Relaxed point defects in CuCdAlS3 (Cm)

Each is one defect in a periodic cell, named by the atoms that it adds and removes. Nearby atoms may have rearranged, and its site needn't be the most stable one. Unless it was free, the lattice is the bulk crystal's, which may come from another functional.

Al in place of one S atom (Al9Cd8Cu8S23, charge -2, atomic moments summing to 0.4 μB), relaxed in r2SCAN:
48
Lattice="2.3575 7.668 -5.0035 2.3575 -7.668 -5.0035 -10.4536 0 -4.975" pbc="T T T"
S -2.972 -1.995 -12.044
S -2.973 1.992 -12.043
Al -5.273 -1.905 -11.869
Al -5.276 1.904 -11.873
S -5.845 -3.914 -10.746
S -5.844 3.913 -10.746
Al -6.174 0 -10.619
Cu -1.718 -1.897 -10.1
Cu -1.712 1.899 -10.104
S -8.487 -5.662 -8.986
S -8.485 5.664 -8.984
S -2.148 -3.787 -8.855
S -2.124 0.003 -8.885
S -2.145 3.787 -8.855
S -8.572 -1.981 -8.816
S -8.573 1.982 -8.817
Cd -4.708 0.001 -8.612
Cd -4.659 -3.711 -8.501
Cd 1.921 -1.857 -8.45
Cd -4.656 3.706 -8.503
Cd 1.917 1.86 -8.446
S 1.037 -3.768 -7.023
S 1.034 -0.001 -6.958
S 1.038 3.773 -7.02
Al -1.194 -3.811 -6.867
S -5.305 -1.902 -6.859
Al -1.199 0.002 -6.909
S -5.306 1.904 -6.857
Al -1.193 3.814 -6.866
Al -7.528 -1.883 -6.831
Al -7.529 1.883 -6.831
S -1.794 -5.743 -5.695
S -1.828 -1.906 -5.693
S -8.234 -0.001 -5.705
S -1.826 1.909 -5.691
S -1.796 5.743 -5.692
Cu 2.404 -3.78 -5.171
Cu 2.405 3.782 -5.168
Cu 2.327 -7.668 -5.017
Cu -4.052 -1.934 -4.935
Cu 1.998 0 -4.852
Cu -4.05 1.935 -4.939
S -4.515 0.001 -3.825
Cd -0.582 -1.942 -3.433
Cd -7.025 0 -3.405
Cd -0.582 1.944 -3.43
S -1.306 0.001 -1.982
Al -3.542 -0.001 -1.847

Al in place of one Cu atom (Al9Cd8Cu7S24, charge +2), loosely relaxed in r2SCAN:
48
Lattice="2.3575 7.668 -5.0035 2.3575 -7.668 -5.0035 -10.4536 0 -4.975" pbc="T T T"
S -2.961 -1.935 -11.966
S -2.961 1.932 -11.967
Al -5.173 -1.886 -11.8
Al -5.174 1.882 -11.8
S -5.872 -3.797 -10.693
S -5.865 -0.003 -10.672
S -5.873 3.792 -10.693
Cu -1.698 -1.916 -10.014
Cu -8.091 -0.002 -9.976
Cu -1.701 1.911 -10.016
S -8.549 -5.782 -8.857
S -2.136 -3.828 -8.861
S -2.129 -0.002 -8.86
S -2.135 3.824 -8.861
S -8.549 5.779 -8.856
S -8.524 -1.936 -8.846
S -8.524 1.932 -8.845
Cd -4.592 -3.786 -8.417
Cd 1.681 -1.914 -8.43
Cd -4.588 -0.001 -8.399
Cd 1.682 1.909 -8.43
Cd -4.592 3.783 -8.417
S 1.065 -3.861 -6.962
S 1.067 3.857 -6.963
Al -1.185 -3.829 -6.864
Al -7.567 -1.994 -6.853
S -5.349 -1.898 -6.904
Al -1.176 -0.002 -6.856
S 1.078 -0.002 -6.923
S -5.347 1.896 -6.904
Al -7.565 1.99 -6.853
Al -1.184 3.824 -6.864
S -1.822 -5.751 -5.695
S -1.825 -1.917 -5.699
S -1.824 1.912 -5.699
S -1.821 5.745 -5.694
S -8.255 -0.002 -5.648
Cu 2.355 -3.834 -5.06
Cu 2.353 3.831 -5.06
Cu -4.045 -1.931 -4.993
Cu -4.042 1.927 -4.992
S -4.426 -0.002 -3.841
Cd -0.537 -1.982 -3.513
Cd -0.536 1.978 -3.511
Cd -6.865 -0.001 -3.347
S -1.245 -0.002 -1.932
Al -3.561 -0.003 -1.806
Al -0.012 -0.002 -0.031

Al in place of one Cd atom (Al9Cd7Cu8S24, charge +1), loosely relaxed in r2SCAN:
48
Lattice="2.3575 7.668 -5.0035 2.3575 -7.668 -5.0035 -10.4536 0 -4.975" pbc="T T T"
S -2.919 -1.782 -12.106
S -2.92 1.775 -12.106
Al -5.215 -1.877 -11.89
Al -5.215 1.869 -11.889
S -5.826 -3.776 -10.686
S -5.859 -0.004 -10.69
S -5.826 3.769 -10.685
Cu -1.687 -1.885 -10.081
Cu -1.687 1.88 -10.081
Cu -8.074 -3.782 -9.977
Cu -8.075 3.776 -9.975
S -8.529 -5.741 -8.878
S -2.102 -3.807 -8.879
S -2.148 -0.003 -8.867
S -2.102 3.8 -8.879
S -8.529 5.735 -8.878
S -8.545 -1.888 -8.77
S -8.545 1.88 -8.771
Cd -4.557 -3.81 -8.446
Cd 1.803 -1.914 -8.446
Cd -4.615 -0.003 -8.41
Cd 1.801 1.909 -8.446
Cd -4.557 3.802 -8.445
S 1.063 -0.003 -6.951
Al -1.17 -3.801 -6.851
S 1.072 -3.806 -6.929
S -5.325 -1.943 -6.931
Al -1.181 -0.002 -6.853
S -5.325 1.936 -6.931
Al -1.171 3.795 -6.85
S 1.072 3.801 -6.928
Al -7.555 -1.957 -6.79
Al -7.555 1.95 -6.79
S -1.813 -5.738 -5.707
S -1.852 -1.898 -5.672
S -1.854 1.892 -5.672
S -1.813 5.731 -5.706
S -8.088 -0.004 -5.473
Cu -4.1 -1.887 -4.972
Cu -10.423 -0.002 -5.01
Cu 2.349 -0.004 -5.019
Cu -4.104 1.877 -4.969
S -4.76 -0.005 -3.779
Cd -0.578 -1.945 -3.42
Al -7.01 -0.004 -3.377
Cd -0.579 1.939 -3.421
S -1.328 -0.002 -1.967
Al -3.57 -0.004 -1.827

Cd in place of one Cu atom (Al16Cd17Cu15S48, charge +1), relaxed in r2SCAN:
96
Lattice="4.715 7.668 -10.007 -4.715 7.668 10.007 10.4536 7.668 4.975" pbc="T T T"
S 7.453 9.603 -6.957
Al 5.229 9.609 -6.78
S 4.571 7.669 -5.689
S 4.581 11.519 -5.667
S 10.979 13.421 -5.734
Cu 8.753 9.585 -5.022
S 1.902 5.744 -3.853
S 1.902 9.59 -3.853
S 8.33 11.504 -3.874
Cd 5.849 7.67 -3.416
Cd 5.868 11.499 -3.427
Cd 12.111 13.395 -3.427
S 5.104 5.746 -1.963
S 5.104 9.591 -1.962
S 5.142 13.419 -1.959
S 11.509 15.336 -1.952
Al 2.87 5.764 -1.859
Al 2.87 9.573 -1.859
Al 9.261 11.498 -1.866
S 11.5 11.472 -1.945
Al 2.921 13.369 -1.871
Al 9.262 15.336 -1.851
S 2.233 3.842 -0.698
S 2.208 7.668 -0.712
S 8.597 9.583 -0.732
S 2.233 11.496 -0.699
S 8.629 13.415 -0.708
S 2.386 15.337 -0.699
S 8.629 17.258 -0.709
Cu 6.37 5.747 -0.018
Cu 6.371 9.583 -0.018
Cu 12.797 11.495 -0.019
Cu 6.4 13.417 -0.008
Cu 12.792 15.334 -0.015
Cu 6.4 17.254 -0.008
S 5.895 7.666 1.116
S 5.957 11.501 1.137
S 5.984 15.336 1.143
S -0.455 5.77 1.167
S -0.455 9.57 1.167
S -0.535 2.093 1.256
S -0.534 13.247 1.255
Cd 9.903 9.683 1.465
Cd 3.488 3.853 1.571
Cd 3.424 7.669 1.556
Cd 3.488 11.485 1.57
Cd 9.885 13.435 1.551
Cd 9.884 17.239 1.551
Cd 3.553 15.338 1.662
S 9.073 7.669 2.816
S 9.159 11.504 3.03
S 2.738 13.403 3.05
S 9.165 15.337 3.042
S 9.159 19.17 3.029
S 2.746 5.752 3.053
Al 6.837 7.669 3.107
S 2.746 9.586 3.052
Al 6.919 11.513 3.132
Al 6.934 15.337 3.149
Al 6.919 19.16 3.133
Al 0.513 5.758 3.164
Al 0.513 9.58 3.163
Al 0.514 13.398 3.227
S -0.133 7.669 4.313
S 6.263 9.584 4.273
S -0.134 11.487 4.339
S 6.273 13.419 4.291
S 6.273 17.254 4.291
Cu 10.462 11.571 4.939
Cu 10.46 19.104 4.937
Cu 4.031 5.755 4.986
Cd 10.381 7.67 4.965
Cu 4.03 9.579 4.986
Cu 4.038 13.42 4.985
Cu 10.441 15.338 4.976
S 3.611 7.668 6.147
S 3.615 11.5 6.132
S 3.598 15.336 6.132
S -2.791 5.76 6.163
S -2.792 9.573 6.164
Cd 1.135 7.67 6.557
Cd 7.394 9.61 6.58
Cd 1.153 11.508 6.579
Cd 7.523 13.431 6.557
Cd 7.523 17.243 6.557
S 0.427 9.589 8.048
S 6.792 15.337 8.048
Al -1.794 9.637 8.136
Al 4.547 11.507 8.141
S 6.785 11.534 8.062
Al 4.557 15.336 8.132
S 3.881 13.422 9.274
Cu 8.082 11.505 9.988
Cu 8.089 15.335 9.973
S 1.241 11.5 11.146
Cd 5.188 13.325 11.471

Cu in place of one Cd atom (Al16Cd15Cu17S48, charge -1), relaxed in r2SCAN:
96
Lattice="4.715 7.668 -10.007 -4.715 7.668 10.007 10.4536 7.668 4.975" pbc="T T T"
S 7.511 9.429 -7.066
Al 5.304 9.561 -6.886
S 4.588 7.668 -5.719
S 4.608 11.488 -5.728
S 11.002 13.423 -5.714
Cu 8.717 9.573 -5.095
S 8.317 11.483 -3.881
S 1.912 5.751 -3.846
S 1.912 9.587 -3.846
Cd 5.847 7.669 -3.465
Cd 5.835 11.508 -3.45
Cd 12.269 13.417 -3.441
S 5.115 5.759 -1.965
S 5.115 9.578 -1.965
S 11.516 11.499 -1.965
S 5.128 13.415 -1.959
S 11.511 15.337 -1.97
Al 9.274 11.506 -1.877
Al 9.272 15.338 -1.87
Al 2.877 5.739 -1.844
Al 2.878 9.598 -1.844
Al 2.886 13.466 -1.79
S 2.242 3.832 -0.688
S 2.221 7.669 -0.706
S 8.641 9.585 -0.714
S 2.242 11.506 -0.687
S 8.616 13.424 -0.722
S 8.615 17.251 -0.72
S 2.336 15.337 -0.561
Cu 6.398 5.751 -0.018
Cu 6.399 9.586 -0.018
Cu 6.367 13.475 0.025
Cu 0.068 15.336 -0.021
Cu 12.808 15.337 -0.031
Cu 6.363 17.197 0.028
S -0.439 1.908 1.144
S -0.446 5.754 1.148
S 5.968 7.668 1.143
S -0.446 9.582 1.148
S 5.973 11.505 1.134
S -0.438 13.428 1.145
S 5.74 15.336 1.173
Cd 9.916 9.586 1.548
Cd 9.882 13.427 1.543
Cu 3.442 15.335 1.543
Cd 9.881 17.249 1.543
Cd 3.493 3.73 1.594
Cd 3.485 7.668 1.563
Cd 3.494 11.607 1.595
S 2.797 13.576 2.943
S 2.769 5.729 3.019
S 9.184 7.669 3.033
S 2.769 9.609 3.019
S 9.169 11.502 3.025
S 9.106 15.338 3.001
S 9.168 19.173 3.026
Al 0.534 5.743 3.142
Al 6.944 7.669 3.139
Al 0.534 9.593 3.142
Al 6.928 11.506 3.132
Al 0.59 13.444 3.122
Al 6.842 15.337 3.073
Al 6.927 19.168 3.133
S -0.113 7.669 4.292
S 6.288 9.584 4.293
S -0.106 11.516 4.28
S 6.275 13.411 4.284
S 6.273 17.263 4.284
Cu 4.008 13.433 4.913
Cu 10.415 15.336 4.939
Cu -2.348 3.843 5.01
Cu 4.037 5.744 4.98
Cu -2.355 7.669 5.01
Cu 4.038 9.596 4.978
Cu -2.35 11.496 5.008
Cu 10.451 11.5 4.973
Cu 10.452 19.174 4.973
S 3.605 7.67 6.131
S 3.603 11.523 6.126
S 3.612 15.336 6.135
S -2.774 5.759 6.189
S -2.773 9.58 6.188
Cd 7.525 13.42 6.54
Cd 7.525 17.253 6.539
Cd 1.124 7.669 6.576
Cd 7.553 9.59 6.566
Cd 1.121 11.497 6.557
S 0.413 9.591 8.049
S 6.801 11.508 8.044
S 6.811 15.337 8.039
Al 4.559 11.5 8.13
Al 4.57 15.337 8.131
Al -1.829 9.539 8.216
S 3.925 13.421 9.293
S 1.258 11.501 11.142
Cd 5.201 13.421 11.556

One Cu vacancy (Al16Cd16Cu15S48, charge -1), loosely relaxed in r2SCAN:
95
Lattice="4.715 7.668 -10.007 -4.715 7.668 10.007 10.4536 7.668 4.975" pbc="T T T"
S 7.454 9.581 -6.963
Al 5.204 9.592 -6.898
S 4.585 7.671 -5.708
S 4.582 11.507 -5.709
S 10.986 13.425 -5.723
Cu 8.747 9.58 -5.032
S 1.906 5.754 -3.864
S 1.906 9.584 -3.863
S 8.315 11.498 -3.875
Cd 5.831 7.671 -3.465
Cd 5.838 11.497 -3.458
Cd 12.329 13.438 -3.484
S 5.106 5.755 -1.97
S 5.106 9.585 -1.97
S 11.515 11.527 -2
S 5.117 13.407 -1.976
S 11.515 15.337 -1.997
Al 2.867 5.742 -1.861
Al 2.867 9.598 -1.861
Al 9.281 11.504 -1.876
Al 2.873 13.459 -1.867
Al 9.284 15.337 -1.884
S 2.226 3.822 -0.719
S 2.219 7.67 -0.717
S 8.644 9.589 -0.712
S 2.226 11.519 -0.719
S 8.631 13.423 -0.724
S 8.629 17.25 -0.724
Cu 12.792 11.506 -0.051
Cu 12.799 15.337 -0.051
Cu 6.397 5.749 -0.025
Cu 6.398 9.586 -0.025
Cu 6.388 13.424 -0.023
S -0.405 1.847 1.118
S -0.448 5.748 1.138
S 5.924 7.668 1.112
S -0.446 9.595 1.135
S 5.952 11.503 1.13
S -0.406 13.499 1.119
S 5.922 15.334 1.133
Cd 9.882 13.411 1.543
Cd 3.41 15.339 1.508
Cd 9.881 17.265 1.543
Cd 3.469 3.82 1.552
Cd 3.457 7.67 1.555
Cd 9.878 9.546 1.589
Cd 3.469 11.521 1.552
S 2.744 5.747 3.036
S 2.743 9.593 3.036
S 9.156 11.507 3.034
S 2.739 13.428 3.044
S 9.142 15.338 3.015
S 9.155 19.168 3.034
Al 0.506 5.749 3.142
Al 6.925 7.669 3.097
S 9.136 7.67 3.065
Al 0.505 9.591 3.139
Al 6.918 11.489 3.132
Al 0.489 13.417 3.11
Al 6.902 15.337 3.123
Al 6.917 19.184 3.132
S -0.133 7.67 4.294
S 6.272 9.58 4.285
S -0.133 11.5 4.298
S 6.274 13.416 4.28
S 6.274 17.257 4.28
Cu 4.038 5.748 4.979
Cu 4.038 9.588 4.978
Cu 10.435 11.462 4.999
Cu 4.031 13.422 4.974
Cu 10.43 15.337 4.962
Cu 10.435 19.223 4.999
S -2.818 5.742 6.14
S 3.596 7.668 6.127
S -2.817 9.595 6.139
S 3.6 11.506 6.132
S 3.599 15.336 6.139
Cd 7.614 9.569 6.524
Cd 1.124 11.512 6.548
Cd 7.53 13.409 6.546
Cd 7.533 17.266 6.545
Cd 1.12 7.671 6.563
S 0.402 9.602 8.03
S 6.8 11.479 8.008
S 6.8 15.338 8.02
Al -1.842 9.549 8.14
Al 4.566 11.501 8.132
Al 4.561 15.337 8.139
S -2.513 7.67 9.272
S 3.929 13.417 9.295
Cu 1.671 9.576 9.985
Cu 8.076 11.499 9.957
Cu 8.077 15.335 9.974
S 1.237 11.5 11.136
Cd 5.163 13.461 11.596
